Relaxed structures: Cmcm CrB(111) on P63mc AlN(10-10)

4 cells of CrB(111) on 4 of AlN(10-10), with [01-1] along [2-42-3]; the film is strained by −1.8% and −5.0% in the plane and +1.4% along its normal. The learned potential PET-MAD placed the film on the substrate, for up to three pairs of terminations. DFT then relaxed up to 6 Å on each side of the interface, with the rest of the substrate held and the rest of the film rigid, and the same atoms of each slab alone.

The interface (56 Al, 48 B, 48 Cr and 56 N atoms), relaxed in r2SCAN+rVV10:
208
Lattice="6.2031 4.9718 0 -6.2031 4.9718 0 0 0 43.2" pbc="T T F"
N -3.103 3.088 6.889
N -0.002 3.088 6.889
N 3.1 3.088 6.889
N -0.002 8.06 6.889
Al -3.104 4.838 7.085
Al -0.003 4.838 7.085
Al 3.099 4.838 7.085
Al -0.003 9.81 7.085
Al -1.552 2.504 7.655
Al 1.55 2.504 7.655
N -4.655 5.576 7.718
N -1.553 5.576 7.718
N 1.548 5.576 7.718
N 4.65 5.576 7.718
Al -1.552 7.476 7.655
Al 1.55 7.476 7.655
N -1.552 3.065 9.528
N 1.55 3.065 9.528
N -1.552 8.037 9.528
N 1.55 8.037 9.528
Al -4.654 4.949 9.564
Al -1.552 4.949 9.564
Al 1.55 4.949 9.564
Al 4.651 4.949 9.564
N -0.002 0.586 10.415
Al -3.103 2.49 10.411
Al -0.001 2.49 10.411
Al 3.1 2.489 10.411
N -3.103 5.558 10.415
N -0.002 5.558 10.415
N 3.1 5.558 10.415
Al -0.001 7.461 10.411
N -3.102 3.066 12.209
N 0 3.066 12.209
N 3.102 3.066 12.209
Al -3.102 4.963 12.209
Al 0 4.963 12.209
Al 3.102 4.963 12.209
N 0 8.038 12.209
Al 0 9.935 12.209
Al -1.551 2.478 13.104
Al 1.551 2.478 13.104
N -4.652 5.552 13.104
N -1.551 5.552 13.104
N 1.551 5.552 13.104
N 4.652 5.552 13.104
Al -1.551 7.449 13.104
Al 1.551 7.449 13.104
N -1.551 3.066 14.895
N 1.551 3.066 14.895
Al -4.652 4.963 14.895
Al -1.551 4.963 14.895
Al 1.551 4.963 14.895
Al 4.652 4.963 14.895
N -1.551 8.038 14.895
N 1.551 8.038 14.895
N 0 0.58 15.79
Al 0 2.478 15.79
N -3.102 5.552 15.79
N 0 5.552 15.79
N 3.102 5.552 15.79
Al -3.102 7.449 15.79
Al 0 7.449 15.79
Al 3.102 7.449 15.79
N -3.102 3.066 17.581
N 0 3.066 17.581
N 3.102 3.066 17.581
Al -3.102 4.963 17.581
Al 0 4.963 17.581
Al 3.102 4.963 17.581
N 0 8.038 17.581
Al 0 9.935 17.581
Al -1.551 2.478 18.477
Al 1.551 2.478 18.477
N -4.652 5.552 18.477
N -1.551 5.552 18.477
N 1.551 5.552 18.477
N 4.652 5.552 18.477
Al -1.551 7.449 18.477
Al 1.551 7.449 18.477
N -1.539 3.07 20.265
N 1.55 3.071 20.255
Al -4.652 4.965 20.273
Al -1.54 4.964 20.292
Al 1.542 4.965 20.28
Al 4.663 4.97 20.276
N -1.543 8.039 20.254
N 1.555 8.042 20.252
Al -3.098 2.484 21.136
Al -3.101 7.444 21.122
Al 0.009 7.437 21.131
N 0.016 0.594 21.193
Al 0.012 2.493 21.164
N -3.105 5.55 21.191
N 0.006 5.543 21.241
N 3.095 5.565 21.15
N -3.078 3.085 22.913
N 3.099 3.087 22.869
Al 3.135 4.968 22.933
N 0.023 8.04 22.88
N 0.018 3.104 22.954
Al -3.081 4.965 22.992
Al -0.008 9.914 22.995
Al -0.025 4.991 23.115
Al -1.53 2.406 23.82
Al 1.597 2.577 23.837
N 4.643 5.492 23.807
Al -1.568 7.493 23.806
Al 1.57 7.551 23.797
N -1.615 5.62 23.941
N -4.66 5.591 23.973
N 1.654 5.597 23.989
B 2.339 4.929 25.318
B 1.039 1.176 25.428
B -2.008 3.595 25.675
Cr -3.214 5.403 25.738
B -0.487 7.537 25.705
Cr 4.413 4.29 25.833
Cr -0.152 2.915 26.013
Cr 1.32 6.619 25.973
B -3.598 3.33 26.116
Cr -0.934 5.424 26.244
B -2.069 7.178 26.242
B -0.427 0.884 26.275
Cr 2.203 2.936 26.304
Cr 0.712 9.102 26.333
B 1.007 4.606 26.37
Cr 3.786 6.56 26.355
B 3.817 3.303 27.636
B -3.893 4.514 27.597
B -0.798 2 27.682
B 0.713 5.753 27.683
Cr 1.105 1.246 27.832
Cr -2.028 3.744 27.84
Cr 2.619 5.004 27.834
Cr -0.489 7.479 27.827
Cr 5.088 4.947 28.227
Cr -2.673 6.209 28.194
Cr 1.992 7.45 28.237
Cr 0.42 3.71 28.268
B 2.33 2.934 28.414
B -0.787 5.416 28.422
B 3.887 6.656 28.427
B 0.8 9.142 28.405
B 0.447 0.382 29.666
B -2.656 2.875 29.676
B 1.993 4.12 29.673
B -1.117 6.602 29.67
Cr -0.759 2.077 29.834
Cr 3.895 3.325 29.82
Cr -3.856 4.569 29.816
Cr 0.787 5.82 29.827
Cr 1.685 2.07 30.264
Cr -1.417 4.556 30.264
Cr 3.236 5.799 30.264
Cr 0.134 8.285 30.264
B 0.483 3.767 30.423
B 5.136 5.01 30.423
B -2.618 6.253 30.423
B 2.034 7.496 30.423
B -1.405 1.221 31.685
B -4.507 3.707 31.685
B 0.145 4.95 31.685
B -2.956 7.436 31.685
Cr 0.493 0.433 31.845
Cr -2.609 2.919 31.845
Cr 2.043 4.162 31.845
Cr -1.058 6.648 31.845
Cr -0.166 2.901 32.265
Cr 4.486 4.144 32.265
Cr -3.268 5.387 32.265
Cr 1.384 6.63 32.265
B 1.735 2.117 32.419
B -1.366 4.603 32.419
B 3.286 5.846 32.419
B 0.185 8.332 32.419
B 1.398 3.299 33.683
B -1.703 5.784 33.683
B 2.949 7.027 33.683
B -0.152 9.513 33.683
Cr -1.353 1.279 33.859
Cr -4.455 3.765 33.859
Cr 0.197 5.008 33.859
Cr -2.904 7.494 33.859
Cr 1.095 1.248 34.237
Cr -2.007 3.733 34.237
Cr 2.646 4.976 34.237
Cr -0.456 7.462 34.237
B -0.114 2.98 34.419
B 4.538 4.223 34.419
B -3.216 5.466 34.419
B 1.436 6.709 34.419
Cr 1.482 3.342 35.781
Cr -1.619 5.828 35.781
Cr 3.033 7.071 35.781
Cr -0.069 9.557 35.781
B -0.445 4.097 35.909
B 4.207 5.34 35.909
B -3.547 6.582 35.909
B 1.106 7.825 35.909
Cr -0.744 2.059 36.108
Cr 3.908 3.302 36.108
Cr -3.846 4.545 36.108
Cr 0.806 5.788 36.108
B 1.099 1.257 36.431
B -2.003 3.743 36.431
B 2.65 4.986 36.431
B -0.452 7.471 36.431

The strained slab of Cmcm CrB(111) alone (48 B and 48 Cr atoms), relaxed in r2SCAN+rVV10:
96
Lattice="6.2031 4.9718 0 -6.2031 4.9718 0 0 0 24" pbc="T T F"
B 1.124 1.272 6.574
B -1.977 3.758 6.574
B 2.675 5.001 6.574
B -0.427 7.487 6.574
Cr -0.133 2.963 6.944
Cr 4.52 4.206 6.944
Cr -3.234 5.449 6.944
Cr 1.418 6.692 6.944
B -0.441 0.914 7.038
B -3.543 3.4 7.038
B 1.11 4.643 7.038
B -1.992 7.129 7.038
Cr 2.292 2.924 7.229
Cr -0.81 5.41 7.229
Cr 3.842 6.653 7.229
Cr 0.741 9.139 7.229
B -0.783 2.02 8.6
B 3.87 3.263 8.6
B -3.884 4.505 8.6
B 0.768 5.748 8.6
Cr 1.11 1.267 8.808
Cr -1.991 3.753 8.808
Cr 2.661 4.996 8.808
Cr -0.441 7.482 8.808
Cr 0.459 3.716 9.153
Cr 5.111 4.959 9.153
Cr -2.643 6.202 9.153
Cr 2.01 7.445 9.153
B 2.364 2.935 9.349
B -0.738 5.42 9.348
B 3.915 6.663 9.349
B 0.813 9.149 9.349
B 0.477 0.387 10.616
B -2.625 2.873 10.616
B 2.028 4.116 10.616
B -1.074 6.602 10.616
Cr -0.719 2.088 10.76
Cr 3.933 3.331 10.76
Cr -3.821 4.574 10.76
Cr 0.831 5.817 10.76
Cr 1.722 2.075 11.212
Cr -1.38 4.561 11.212
Cr 3.272 5.804 11.212
Cr 0.171 8.29 11.212
B 0.52 3.772 11.37
B 5.172 5.015 11.37
B -2.582 6.258 11.37
B 2.071 7.501 11.37
B -1.369 1.226 12.633
B -4.471 3.712 12.633
B 0.182 4.955 12.633
B -2.92 7.441 12.633
Cr 0.529 0.438 12.793
Cr -2.572 2.924 12.793
Cr 2.08 4.167 12.793
Cr -1.022 6.653 12.793
Cr -0.13 2.906 13.213
Cr 4.523 4.149 13.213
Cr -3.231 5.392 13.213
Cr 1.421 6.635 13.213
B 1.772 2.122 13.367
B -1.33 4.608 13.367
B 3.322 5.851 13.367
B 0.221 8.337 13.367
B 1.435 3.304 14.63
B -1.667 5.789 14.63
B 2.986 7.032 14.63
B -0.116 9.518 14.63
Cr -1.317 1.284 14.806
Cr -4.418 3.77 14.806
Cr 0.234 5.013 14.806
Cr -2.868 7.499 14.806
Cr 1.131 1.252 15.185
Cr -1.97 3.738 15.185
Cr 2.682 4.981 15.185
Cr -0.419 7.467 15.185
B -0.078 2.985 15.367
B 4.575 4.228 15.367
B -3.179 5.471 15.367
B 1.473 6.714 15.367
Cr 1.519 3.347 16.729
Cr -1.583 5.833 16.729
Cr 3.07 7.076 16.729
Cr -0.032 9.562 16.729
B -0.409 4.102 16.856
B 4.244 5.345 16.856
B -3.51 6.588 16.856
B 1.142 7.83 16.856
Cr -0.708 2.064 17.055
Cr 3.945 3.307 17.055
Cr -3.809 4.55 17.055
Cr 0.843 5.793 17.055
B 1.135 1.262 17.379
B -1.966 3.748 17.379
B 2.686 4.991 17.379
B -0.415 7.476 17.379
